Relaxed structures: AgTaO3/Ba0.5Pb0.5Ti0.25Ge0.75O3 on PbTiO3(001)

Each layer is strained to the substrate's lattice, and an alloy is one ordered cell. In a superlattice, the layers' middles were held while the interfaces relaxed.

Bulk Ba0.5Pb0.5Ti0.25Ge0.75O3, strained in its (001) plane, started from a⁻a⁻c⁻ tilts (Ba0.5Pb0.5Ti0.25Ge0.75O3), relaxed in r2SCAN:
{"group": "Pmmm", "cell": {"a": 5.564, "b": 5.564, "c": 7.736}, "sites": [["Ba", "2s", 0.5, 0, 0.2519], ["Ge", "1c", 0, 0, 0.5], ["Ge", "1f", 0.5, 0.5, 0], ["Ge", "1h", 0.5, 0.5, 0.5], ["O", "2q", 0, 0, 0.2563], ["O", "2t", 0.5, 0.5, 0.2537], ["O", "4y", 0.2533, 0.2556, 0], ["O", "4z", 0.246, 0.2543, 0.5], ["Pb", "2r", 0, 0.5, 0.2565], ["Ti", "1a", 0, 0, 0]]}

A superlattice of the two layers (11 Ag, 7 Ba, 10 Ge, 72 O, 6 Pb, 11 Ta and 3 Ti atoms), relaxed in r2SCAN:
120
Lattice="5.564 0 0 0 5.564 0 -0.0003 0.3505 46.7284" pbc="T T T"
Ta 0.011 0.012 0.1
O 4.127 1.418 0.072
Ge 2.761 2.797 0.062
O 4.134 4.157 0.07
Ag 2.813 0.08 1.914
Ag 0.012 2.821 1.888
O 2.599 2.784 1.92
O 0.184 5.573 1.991
O 3.967 4.449 3.746
O 4.384 1.65 3.752
Ta 2.84 2.876 3.862
Ta 0.047 0.076 3.98
O 1.58 1.263 4.093
O 1.196 4.041 4.088
Ag 2.779 0.105 5.882
O 5.254 0.085 5.902
O 3.059 2.871 5.877
Ag 5.556 2.871 5.874
O 1.233 1.675 7.628
O 1.549 4.457 7.628
Ta 0 0.127 7.85
Ta 2.782 2.909 7.85
O 4.015 1.362 8.071
O 4.331 4.144 8.071
O 0.314 0.159 9.812
Ag 2.776 0.159 9.812
Ag 0.006 2.941 9.812
O 2.468 2.941 9.812
O 4.331 1.738 11.553
O 4.015 4.52 11.553
Ta 0 0.191 11.775
Ta 2.782 2.973 11.775
O 1.549 1.426 11.996
O 1.233 4.208 11.996
Ag 2.788 0.223 13.737
O 5.25 0.223 13.737
O 3.096 3.005 13.737
Ag 5.558 3.005 13.737
O 1.203 1.832 15.51
O 1.583 4.612 15.481
Ta 0.013 0.181 15.683
Ta 2.785 2.968 15.695
O 3.985 1.455 15.906
O 4.371 4.231 15.886
Ag 2.775 0.248 17.63
O 0.245 0.279 17.644
Ag 0 3.03 17.676
O 2.542 3.135 17.654
O 4.29 1.845 19.509
O 4 4.665 19.499
Ta 0.001 0.301 19.605
Ta 2.764 3.087 19.627
O 1.528 1.576 19.668
O 1.24 4.357 19.79
O 5.505 0.373 21.579
O 2.891 3.096 21.609
Ba 2.775 0.314 21.69
Ag 0.007 3.123 21.829
O 1.423 1.752 23.546
O 1.43 4.476 23.535
Ti 5.546 0.365 23.563
O 4.153 1.739 23.594
Ge 2.789 3.124 23.56
O 4.166 4.481 23.586
O 0.013 0.336 25.54
Ba 2.778 0.339 25.511
Pb 0.013 3.149 25.517
O 2.768 3.123 25.514
Ge 0.001 0.351 27.411
O 1.37 1.76 27.419
O 4.195 1.759 27.41
Ge 2.785 3.125 27.411
O 1.369 4.491 27.418
O 4.196 4.492 27.409
Ba 2.783 0.346 29.321
O 5.563 0.347 29.289
Pb 0.003 3.132 29.278
O 2.785 3.129 29.309
Ti 0 0.35 31.257
O 1.409 1.772 31.257
O 4.154 1.772 31.257
Ge 2.782 3.132 31.257
O 1.41 4.492 31.257
O 4.154 4.492 31.257
O 0 0.35 33.24
Ba 2.782 0.35 33.206
Pb 0 3.132 33.241
O 2.782 3.132 33.22
Ge 0 0.35 35.125
O 1.369 1.765 35.125
O 4.195 1.765 35.125
Ge 2.782 3.132 35.125
O 1.369 4.5 35.125
O 4.195 4.5 35.125
O 0 0.35 37.01
Ba 2.782 0.35 37.044
Pb 0 3.132 37.009
O 2.782 3.132 37.03
Ti 0.002 0.352 38.988
O 1.407 1.775 38.991
O 4.153 1.775 38.999
Ge 2.782 3.135 38.993
O 1.407 4.496 38.992
O 4.153 4.495 38.999
Ba 2.781 0.355 40.944
O 0.009 0.356 40.977
Pb 0.005 3.136 40.961
O 2.763 3.137 40.958
O 4.196 1.773 42.846
O 4.196 4.504 42.846
Ge 5.56 0.357 42.858
O 1.368 1.775 42.882
Ge 2.788 3.139 42.871
O 1.367 4.504 42.882
O 5.53 0.358 44.735
Pb 5.56 3.143 44.699
Ba 2.785 0.359 44.788
O 2.833 3.141 44.779
O 1.393 1.783 46.658
O 1.396 4.502 46.66
